Relaxed surfaces of Ba2CaB6O12 (R-3)

Miller indices refer to the conventional cell with roughly a = 7.2 Å, c = 17.7 Å. A slab's termination, or an adsorbate's site, needn't be the most stable one. Unless it was free, the lattice is the bulk crystal's, which may come from another functional.

A (01-15) slab (24 B, 8 Ba, 4 Ca and 48 O atoms), relaxed in r2SCAN:
84
Lattice="7.1742 0 0 3.5871 11.9025 0 0 0 27.6575" pbc="T T F"
O 5.219 8.061 8.261
O 6.293 1.758 8.419
B 4.388 7.137 8.628
O 2.99 7.324 8.732
B 6.739 0.581 8.803
O 0.923 0.231 8.913
B 2.069 6.318 8.967
O 7.936 6.494 8.994
O 4.818 5.838 9.073
Ba 3.655 1.322 9.231
O 9.403 11.483 9.222
O 2.578 5.019 9.254
Ca 7.074 8.592 9.305
B 3.942 4.848 9.493
Ba 7.037 4.034 9.564
B 4.947 10.994 9.622
O 6.248 10.782 9.784
B 9.77 10.368 9.995
O 4.413 3.754 10.099
O 3.969 10.197 10.217
O 8.891 9.552 10.553
O 1.779 2.505 10.965
O 6.25 8.118 11.416
B 0.942 1.682 11.571
O 6.733 1.946 11.557
O 4.48 1.166 11.755
B 6.71 6.992 11.927
B 5.776 1.016 11.983
O 8.072 6.751 12.139
Ba 3.543 8.02 12.099
O 1.347 0.522 12.238
Ca 3.572 3.306 12.277
O 5.821 5.975 12.315
Ba 7.156 10.486 12.458
B 8.572 5.571 12.716
O 9.843 11.787 12.653
O 2.699 5.397 12.847
B 4.032 11.476 12.756
B 6.227 4.848 13.043
O 7.616 4.63 13.127
O 4.481 10.364 13.308
O 5.381 4.004 13.601
O 8.967 9.046 14.057
O 2.693 2.685 14.349
O 6.732 8.42 14.531
B 8.121 8.202 14.614
O 4.475 7.653 14.811
B 3.142 1.574 14.901
B 5.776 7.479 14.942
O 4.506 1.263 15.005
Ba 7.193 2.564 15.2
O 8.527 7.075 15.342
O 2.24 0.626 15.42
Ca 3.602 9.744 15.38
O 6.276 6.299 15.518
Ba 3.631 5.03 15.558
B 4.985 0.131 15.675
B 7.638 6.058 15.73
O 9.868 11.884 15.902
O 7.615 11.104 16.1
B 6.232 11.368 16.086
O 8.098 4.932 16.241
O 5.395 10.544 16.692
O 5.457 3.498 17.105
O 3.205 2.853 17.44
O 9.936 9.296 17.558
B 4.578 2.682 17.663
O 0.926 2.268 17.874
B 2.227 2.056 18.036
Ba 7.311 9.016 18.094
B 3.232 8.202 18.164
O 4.945 1.567 18.436
Ca 7.275 4.458 18.353
O 4.596 8.031 18.403
Ba 10.693 11.728 18.427
O 2.357 7.212 18.584
O 2.664 0.917 18.744
O 6.412 6.556 18.663
B 5.106 6.732 18.691
B 4.023 0.567 18.854
O 4.184 5.726 18.925
B 2.786 5.913 19.029
O 8.056 11.292 19.238
O 1.955 4.989 19.397

A (0001) slab (12 B, 4 Ba, 2 Ca and 24 O atoms), relaxed in r2SCAN:
42
Lattice="7.1742 0 0 -3.5871 6.213 0 0 0 26.0674" pbc="T T F"
Ba 0 0 8.5
B 4.095 0.738 8.604
O 2.722 0.996 8.566
O 4.95 1.859 8.566
B 2.179 2.298 8.604
B 4.488 3.177 8.604
O 3.089 3.357 8.566
O 0.875 2.442 8.698
O -1.91 4.234 8.698
O 1.035 5.75 8.698
Ca 0 4.142 9.979
O 5.829 0.285 11.544
O 0.919 1.023 11.544
O 4.013 4.905 11.544
B -0.442 1.367 11.588
O -0.887 2.603 11.634
O 1.776 4.143 11.634
B 2.624 5.147 11.588
O -0.889 5.679 11.634
B -2.182 5.912 11.588
Ba 3.587 2.071 12.323
Ba 0 4.142 13.744
O 4.476 0.534 14.433
O 1.811 2.07 14.433
O 4.474 3.61 14.433
B 5.769 0.301 14.479
B 0.963 1.066 14.479
O -0.426 1.308 14.523
B 4.029 4.846 14.479
O 2.668 5.19 14.523
O -2.242 5.928 14.523
Ca 3.587 2.071 16.089
O 2.552 0.463 17.369
O 5.497 1.979 17.369
O 2.712 3.771 17.369
O 0.498 2.856 17.501
B -0.901 3.036 17.463
B 1.409 3.915 17.463
O -1.363 4.354 17.501
O 0.865 5.217 17.501
B -0.508 5.475 17.463
Ba 0 0 17.567

A (10-17) slab (30 B, 10 Ba, 5 Ca and 60 O atoms), relaxed in r2SCAN:
105
Lattice="7.1742 0 0 -3.5871 15.64 0 0 0 27.2659" pbc="T T F"
Ba -0.054 1.476 8.133
O 1.734 3.378 8.207
O -0.454 4.251 8.22
O -0.707 11.837 8.304
B 0.946 4.417 8.386
B 5.775 5.192 8.675
B -0.395 13.029 8.75
O 1.363 5.683 8.823
O 4.514 4.91 8.88
O -0.889 6.481 8.971
O -1.332 14.061 8.987
B 0.477 6.738 9.1
O 0.937 13.364 9.098
O 3.994 0.053 9.203
Ca -0.024 9.97 9.151
B 1.395 14.665 9.196
O 2.67 14.997 9.277
B -0.952 15.343 9.319
O 0.952 7.913 9.503
O 1.771 0.64 9.732
Ba 3.504 2.836 10.099
Ba 3.58 7.1 10.182
O -1.792 9.29 10.361
O 6.261 2.042 10.534
O 3.159 10.065 10.535
B 4.537 10.26 10.696
B -0.472 3.141 11.122
O 0.92 10.692 11.058
B 2.22 10.964 11.05
O 0.891 3.422 11.282
O -2.218 11.463 11.259
Ca -3.52 15.559 11.267
O 5.811 4.107 11.607
O 2.698 12.153 11.602
B 1.376 4.687 11.656
O 2.675 4.918 11.663
B 4.061 12.46 11.677
B -0.963 5.403 11.952
O 0.421 5.65 11.995
O 5.364 6.375 12.231
O -2.661 13.594 12.184
Ba -0.017 8.512 12.44
Ba 0.026 12.902 12.541
O 1.811 15.087 12.644
O 3.168 0.225 12.791
O 2.675 7.777 12.764
B 4.555 0.412 12.963
O 0.909 0.876 13.257
B 2.206 1.122 13.274
B 3.123 8.889 13.32
O 4.952 1.65 13.489
O 4.486 9.177 13.476
Ca 3.587 5.759 13.633
O 2.688 2.341 13.79
O 2.223 9.868 13.777
B 4.051 2.629 13.946
B -2.206 10.396 13.991
O -0.909 10.642 14.009
B 2.619 11.106 14.303
O 4.5 3.741 14.501
O 4.006 11.293 14.475
O 1.776 12.071 14.622
Ba 3.561 14.256 14.725
Ba 0.017 3.006 14.826
O 1.81 5.143 15.034
O -0.926 13.564 15.082
O -0.421 5.868 15.271
B 0.963 6.115 15.314
O 4.499 6.6 15.603
B -1.376 6.831 15.61
B -0.474 14.698 15.589
O 1.363 7.411 15.658
O 0.889 15.005 15.664
O 2.218 0.055 16.007
O -0.891 8.096 15.984
Ca -0.067 11.599 15.999
B 0.472 8.377 16.144
B 4.954 0.554 16.216
O 6.254 0.826 16.208
B 2.637 1.258 16.57
O 4.016 1.453 16.731
O 0.913 9.476 16.732
O 1.792 2.228 16.905
Ba 3.594 4.418 17.084
Ba 3.67 8.682 17.166
O -1.771 10.878 17.534
O 6.223 3.605 17.763
B -2.635 11.815 17.947
O 0.917 12.161 17.988
Ca 0.024 1.548 18.115
O 3.18 11.465 18.063
B 2.192 12.492 18.07
B -0.477 4.78 18.166
O 2.651 13.794 18.168
O 0.889 5.037 18.295
O -2.255 13.097 18.279
O 5.811 5.835 18.443
O 2.66 6.608 18.386
B -3.192 14.129 18.516
B 1.399 6.326 18.591
B -0.946 7.101 18.88
O 0.454 7.267 19.046
O -2.88 15.321 18.962
O -1.734 8.14 19.059
Ba 0.054 10.042 19.133

A (01-15) slab (36 B, 12 Ba, 6 Ca and 72 O atoms), relaxed in r2SCAN with the first 42 atoms held:
126
Lattice="7.1742 0 0 3.5871 11.9025 0 0 0 33.7845" pbc="T T F"
O 8.971 9.024 14.027
O 2.688 2.684 14.391
O 6.737 8.407 14.499
B 8.122 8.182 14.589
O 4.478 7.668 14.795
B 3.137 1.569 14.939
B 5.776 7.504 14.973
O 4.5 1.272 15.068
Ba 7.174 2.559 15.231
O 8.525 7.031 15.279
O 2.237 0.614 15.442
Ca 3.587 9.774 15.36
Ba 3.587 5.086 15.49
B 4.985 0.141 15.748
O 6.261 6.372 15.652
B 7.624 6.075 15.782
O 9.871 11.879 15.926
B 6.226 11.365 16.132
O 7.611 11.14 16.222
O 8.074 4.961 16.33
O 5.377 10.523 16.694
O 5.384 3.619 17.091
O 9.862 9.181 17.455
O 3.15 3.002 17.563
B 4.535 2.777 17.652
O 0.891 2.263 17.859
B 2.189 2.099 18.036
B 3.137 8.067 18.002
O 4.5 7.77 18.132
O 4.938 1.626 18.343
Ba 7.174 9.056 18.295
Ca 7.174 4.368 18.424
O 2.237 7.111 18.505
Ba 3.587 11.583 18.553
O 2.674 0.967 18.716
B 4.037 0.67 18.846
B 4.985 6.638 18.812
O 6.284 6.474 18.989
B 2.639 5.96 19.196
O 4.024 5.735 19.285
O 8.074 11.458 19.393
O 1.79 5.118 19.757
O 5.218 8.06 8.249
O 6.289 1.769 8.43
B 4.385 7.14 8.62
O 2.985 7.321 8.7
B 6.737 0.591 8.81
O 0.922 0.242 8.918
B 2.066 6.317 8.943
O 7.933 6.491 8.955
O 4.813 5.848 9.095
Ba 3.652 1.33 9.241
O 9.403 11.492 9.225
O 2.575 5.023 9.254
Ca 7.077 8.589 9.286
B 3.936 4.856 9.509
Ba 7.029 4.049 9.566
B 4.948 10.998 9.614
O 6.249 10.784 9.772
B 9.771 10.369 9.986
O 4.407 3.764 10.12
O 3.97 10.196 10.203
O 8.893 9.549 10.539
O 1.771 2.528 10.978
O 6.256 8.108 11.396
B 0.936 1.697 11.577
O 6.727 1.959 11.572
O 4.477 1.168 11.77
B 6.713 6.983 11.912
B 5.775 1.02 11.99
O 8.077 6.726 12.097
Ba 3.552 8.023 12.093
O 1.347 0.531 12.229
Ca 3.572 3.296 12.293
O 5.823 5.976 12.324
Ba 7.159 10.472 12.448
O 9.846 11.786 12.645
B 8.571 5.568 12.716
B 4.037 11.479 12.741
O 2.698 5.387 12.842
B 6.226 4.858 13.066
O 7.614 4.649 13.174
O 4.489 10.365 13.283
O 5.375 4.02 13.627
O 5.386 10.122 20.158
O 6.272 3.778 20.501
O 3.147 9.493 20.611
B 4.535 9.284 20.719
O 8.064 8.755 20.942
B 6.724 2.663 21.043
O 0.915 2.356 21.14
B 9.365 8.574 21.069
Ba 3.602 3.67 21.336
O 4.938 8.166 21.46
Ca 7.189 10.846 21.491
O 5.827 1.708 21.556
Ba 7.209 6.119 21.692
O 2.685 7.416 21.688
B 1.399 1.22 21.795
B 4.048 7.159 21.872
O 2.697 1.071 22.015
O 0.447 0.281 22.213
B 6.238 0.543 22.207
O 4.506 6.034 22.388
O 8.99 11.614 22.806
O 1.869 4.594 23.246
O 6.791 3.946 23.582
O 6.354 10.378 23.665
B 8.164 3.773 23.798
O 4.512 3.358 24.013
B 5.813 3.144 24.17
Ba 3.732 10.093 24.219
B 6.825 9.286 24.275
Ba 3.522 0.909 24.544
Ca 3.684 5.553 24.499
O 8.186 9.119 24.53
O 1.359 2.65 24.56
O 5.948 8.294 24.69
O 2.829 7.651 24.829
B 8.695 7.825 24.842
O 6.252 1.997 24.867
B 7.611 1.649 24.975
O 7.776 6.821 25.084
B 6.376 7.003 25.164
O 0.885 0.471 25.355
O 5.543 6.082 25.535
